Relaxed crystal structures

CrPO4 (Imma), relaxed in r2SCAN+U+rVV10:
{"group": "Imma", "cell": {"a": 10.41, "b": 12.896, "c": 6.3}, "sites": [["Cr", "4b", 0.5, 0.5, 0], ["Cr", "8g", 0.25, 0.3656, 0.25], ["P", "4e", 0.5, 0.25, 0.0802], ["P", "8g", 0.25, 0.5735, 0.25], ["O", "8i", 0.3779, 0.25, 0.2265], ["O", "16j", 0.3614, 0.4903, 0.2154], ["O", "16j", 0.2235, 0.6368, 0.0556], ["O", "8h", 0.5, 0.3494, 0.9533]]}

NaCrO2 (R-3m), relaxed in r2SCAN+U+rVV10:
{"group": "R-3m", "cell": {"a": 2.968, "c": 15.816}, "sites": [["Na", "3a", 0, 0, 0], ["Cr", "3b", 0, 0, 0.5], ["O", "6c", 0, 0, 0.2334]]}

Na2CrO3 (Fddd), relaxed in r2SCAN+U+rVV10:
{"group": "Fddd", "origin": 2, "cell": {"a": 6.289, "b": 8.772, "c": 17.756}, "sites": [["Cr", "16g", 0.125, 0.125, 0.7125], ["Na", "16g", 0.125, 0.125, 0.0489], ["Na", "16g", 0.125, 0.125, 0.8824], ["O", "16e", 0.8194, 0.125, 0.125], ["O", "32h", 0.6499, 0.3559, 0.0294]]}

Li5Cr2O7 (C2/c), relaxed in r2SCAN+U+rVV10:
{"group": "C2/c", "cell": {"a": 17.197, "b": 5.678, "c": 9.454, "beta": 97.19}, "sites": [["Cr", "8f", 0.0382, 0.1274, 0.8982], ["Cr", "8f", 0.1826, 0.5929, 0.4573], ["Li", "8f", 0.0343, 0.6266, 0.8824], ["Li", "8f", 0.1109, 0.128, 0.185], ["Li", "8f", 0.1039, 0.6194, 0.1762], ["Li", "8f", 0.1747, 0.1232, 0.4655], ["Li", "8f", 0.2463, 0.1319, 0.7489], ["O", "4e", 0, 0.3505, 0.75], ["O", "4e", 0, 0.9028, 0.75], ["O", "8f", 0.0754, 0.3658, 0.0186], ["O", "8f", 0.0639, 0.8854, 0.0263], ["O", "8f", 0.1484, 0.3838, 0.3274], ["O", "8f", 0.1421, 0.8555, 0.3394], ["O", "8f", 0.207, 0.4053, 0.595], ["O", "8f", 0.222, 0.8694, 0.6018]]}

Li13Cr5O18 (C2/c), relaxed in r2SCAN+U+rVV10:
{"group": "C2/c", "cell": {"a": 17.022, "b": 5.728, "c": 12.354, "beta": 102.85}, "sites": [["Cr", "8f", 0.058, 0.1279, 0.0859], ["Cr", "8f", 0.234, 0.0997, 0.0896], ["Cr", "4e", 0, 0.4096, 0.25], ["Li", "8f", 0.0587, 0.6278, 0.08], ["Li", "8f", 0.2164, 0.6161, 0.0933], ["Li", "8f", 0.3956, 0.1337, 0.083], ["Li", "8f", 0.3886, 0.6188, 0.0869], ["Li", "4e", 0, 0.8772, 0.25], ["Li", "8f", 0.1667, 0.3685, 0.2455], ["Li", "8f", 0.1666, 0.8786, 0.2516], ["O", "8f", 0.976, 0.3612, 0.0962], ["O", "8f", 0.9774, 0.883, 0.0744], ["O", "8f", 0.1362, 0.3442, 0.0787], ["O", "8f", 0.1427, 0.9006, 0.0823], ["O", "8f", 0.2958, 0.36, 0.0759], ["O", "8f", 0.2981, 0.8843, 0.0826], ["O", "8f", 0.0763, 0.1321, 0.2388], ["O", "8f", 0.0773, 0.6052, 0.2527], ["O", "8f", 0.25, 0.129, 0.2353]]}

Li13Cr5O18 (C2/c), relaxed in r2SCAN+U:
{"group": "C2/c", "cell": {"a": 17.09, "b": 5.752, "c": 12.396, "beta": 102.85}, "sites": [["Cr", "8f", 0.0581, 0.1282, 0.086], ["Cr", "8f", 0.234, 0.0997, 0.0895], ["Cr", "4e", 0, 0.409, 0.25], ["Li", "8f", 0.0584, 0.6279, 0.0802], ["Li", "8f", 0.2163, 0.6162, 0.093], ["Li", "8f", 0.3959, 0.1339, 0.083], ["Li", "8f", 0.3893, 0.618, 0.0866], ["Li", "4e", 0, 0.8771, 0.25], ["Li", "8f", 0.1665, 0.3684, 0.2454], ["Li", "8f", 0.167, 0.8797, 0.2514], ["O", "8f", 0.9762, 0.3601, 0.0967], ["O", "8f", 0.9777, 0.883, 0.074], ["O", "8f", 0.1358, 0.3442, 0.0786], ["O", "8f", 0.1429, 0.9021, 0.0822], ["O", "8f", 0.2954, 0.3594, 0.0756], ["O", "8f", 0.2978, 0.885, 0.0827], ["O", "8f", 0.0762, 0.1315, 0.2383], ["O", "8f", 0.077, 0.6037, 0.2529], ["O", "8f", 0.25, 0.1297, 0.2348]]}

Li13Cr5O18 (Fddd), relaxed in r2SCAN+U+rVV10:
{"group": "Fddd", "origin": 2, "cell": {"a": 5.763, "b": 7.909, "c": 51.422}, "sites": [["Cr", "16g", 0.125, 0.125, 0.7355], ["Cr", "16g", 0.125, 0.125, 0.6801], ["Cr", "8b", 0.125, 0.125, 0.625], ["Li", "16g", 0.125, 0.125, 0.7919], ["Li", "16g", 0.125, 0.125, 0.8472], ["Li", "16g", 0.125, 0.125, 0.9029], ["Li", "16g", 0.125, 0.125, 0.9591], ["Li", "16g", 0.125, 0.125, 0.0149], ["Li", "16g", 0.125, 0.125, 0.0695], ["Li", "8a", 0.125, 0.125, 0.125], ["O", "32h", 0.3556, 0.1251, 0.6526], ["O", "32h", 0.3507, 0.1268, 0.708], ["O", "16f", 0.125, 0.3464, 0.625], ["O", "32h", 0.1242, 0.3473, 0.6806], ["O", "32h", 0.131, 0.8895, 0.7385]]}

Li13Cr5O18 (Fdd2), relaxed in r2SCAN+U+rVV10:
{"group": "Fdd2", "cell": {"a": 51.487, "b": 5.753, "c": 7.925}, "sites": [["Cr", "16b", 0.6103, 0.9903, 0.991], ["Cr", "16b", 0.555, 0.0113, -0.0053], ["Cr", "8a", 0, 0, 0.4947], ["Li", "16b", 0.6668, -0.0069, -0.0066], ["Li", "16b", 0.7223, -0.0007, -0.0028], ["Li", "16b", 0.7778, 0, -0.0075], ["Li", "16b", 0.8341, -0.0011, -0.0034], ["Li", "16b", 0.8899, 0.001, -0.0078], ["Li", "16b", 0.9446, -0.0034, -0.0033], ["Li", "8a", 0, 0, -0.0051], ["O", "16b", 0.5278, 0.2324, -0.0055], ["O", "16b", 0.5273, 0.7694, -0.0051], ["O", "16b", 0.5823, 0.2294, 0.993], ["O", "16b", 0.5836, 0.7749, -0.0019], ["O", "8a", 0, 0, 0.7157], ["O", "8a", 0, 0, 0.2736], ["O", "16b", 0.5555, -0.0057, 0.2157], ["O", "16b", 0.5557, -0.0081, 0.7738], ["O", "16b", 0.6129, 0.0045, 0.2309], ["O", "16b", 0.6136, 0.9892, 0.76]]}

HgCr2O4 (Fd-3m), relaxed in r2SCAN+U+rVV10:
{"group": "Fd-3m", "origin": 2, "cell": {"a": 8.671}, "sites": [["Hg", "8a", 0.125, 0.125, 0.125], ["Cr", "16d", 0.5, 0.5, 0.5], ["O", "32e", 0.2706, 0.2706, 0.2706]]}

LiCr3O8 (Pnnm), relaxed in r2SCAN+U+rVV10:
{"group": "Pnnm", "cell": {"a": 8.149, "b": 6.124, "c": 5.446}, "sites": [["Cr", "2a", 0, 0, 0], ["Li", "2c", 0, 0.5, 0], ["Cr", "4g", 0.3563, 0.2641, 0], ["O", "4g", 0.2384, 0.0459, 0], ["O", "4g", 0.246, 0.4748, 0], ["O", "8h", 0.4748, 0.267, 0.2532]]}

Li13Cr5O18 (P-1), relaxed in r2SCAN+U+rVV10:
{"group": "P-1", "cell": {"a": 7.502, "b": 8.533, "c": 4.959, "alpha": 106.75, "beta": 83.3, "gamma": 79.67}, "sites": [["Cr", "1a", 0, 0, 0], ["Cr", "2i", 0.3409, 0.1197, 0.0023], ["Cr", "2i", 0.313, 0.4678, -0.0076], ["Li", "2i", 0.6694, 0.2138, 0.0005], ["Li", "2i", 0.0075, 0.3302, 0.0004], ["Li", "1h", 0.5, 0.5, 0.5], ["Li", "2i", 0.8454, 0.6162, 0.5024], ["Li", "2i", 0.1614, 0.7329, 0.4963], ["Li", "2i", 0.4912, 0.8307, 0.4992], ["Li", "2i", 0.8303, 0.9434, 0.4988], ["O", "2i", 0.094, 0.1797, 0.2276], ["O", "2i", 0.4052, 0.3022, 0.2199], ["O", "2i", 0.7463, 0.429, 0.2362], ["O", "2i", 0.1041, 0.5295, 0.2379], ["O", "2i", 0.4238, 0.6179, 0.2234], ["O", "2i", 0.7343, 0.7385, 0.2245], ["O", "2i", 0.0739, 0.8769, 0.2169], ["O", "2i", 0.4329, 0.9787, 0.231], ["O", "2i", 0.7585, 0.0688, 0.2304]]}

Li13Cr5O18 (C2), relaxed in r2SCAN+U+rVV10:
{"group": "C2", "cell": {"a": 5.764, "b": 7.946, "c": 25.968, "beta": 96.38}, "sites": [["Cr", "4c", 0.0497, 0, 0.0549], ["Cr", "4c", 0.0717, 0.9957, 0.1653], ["Cr", "4c", 0.3505, 0.2458, 0.2237], ["Cr", "4c", 0.4418, 0.25, 0.3341], ["Cr", "4c", 0.4429, 0.2501, 0.4445], ["Li", "4c", 0.2489, 0.2505, -0.0001], ["Li", "4c", 0.0341, 0.503, 0.0553], ["Li", "4c", 0.2986, 0.2504, 0.111], ["Li", "4c", 0.3084, 0.7508, 0.1129], ["Li", "4c", 0.0836, 0.4983, 0.165], ["Li", "4c", 0.3633, 0.7483, 0.2239], ["Li", "4c", 0.1322, 0.0009, 0.2779], ["Li", "4c", 0.1401, 0.5005, 0.2761], ["Li", "4c", 0.4236, 0.753, 0.3335], ["Li", "4c", 0.1935, -0.0004, 0.3889], ["Li", "4c", 0.1945, 0.501, 0.3888], ["Li", "4c", 0.4624, 0.7502, 0.4444], ["Li", "4c", 0.25, 0.0001, 0.5], ["O", "4c", 0.2363, 0.0001, 0.0018], ["O", "4c", 0.0174, 0.2188, 0.0554], ["O", "4c", 0.0151, 0.7815, 0.0557], ["O", "4c", 0.2858, 0.9982, 0.109], ["O", "4c", 0.8315, 0.0037, 0.1125], ["O", "4c", 0.0912, 0.2361, 0.1701], ["O", "4c", 0.0762, 0.7656, 0.1719], ["O", "4c", 0.3657, 0.4861, 0.2189], ["O", "4c", 0.3489, 0.0157, 0.2171], ["O", "4c", 0.6218, 0.2482, 0.2799], ["O", "4c", 0.1633, 0.2538, 0.2765], ["O", "4c", 0.406, 0.4685, 0.3336], ["O", "4c", 0.4033, 0.0318, 0.3333], ["O", "4c", 0.6802, 0.2499, 0.3868], ["O", "4c", 0.2095, 0.2503, 0.3913], ["O", "4c", 0.4856, 0.467, 0.4446], ["O", "4c", 0.4854, 0.0332, 0.4445], ["O", "4c", 0.7381, 0.2501, 0.5025]]}
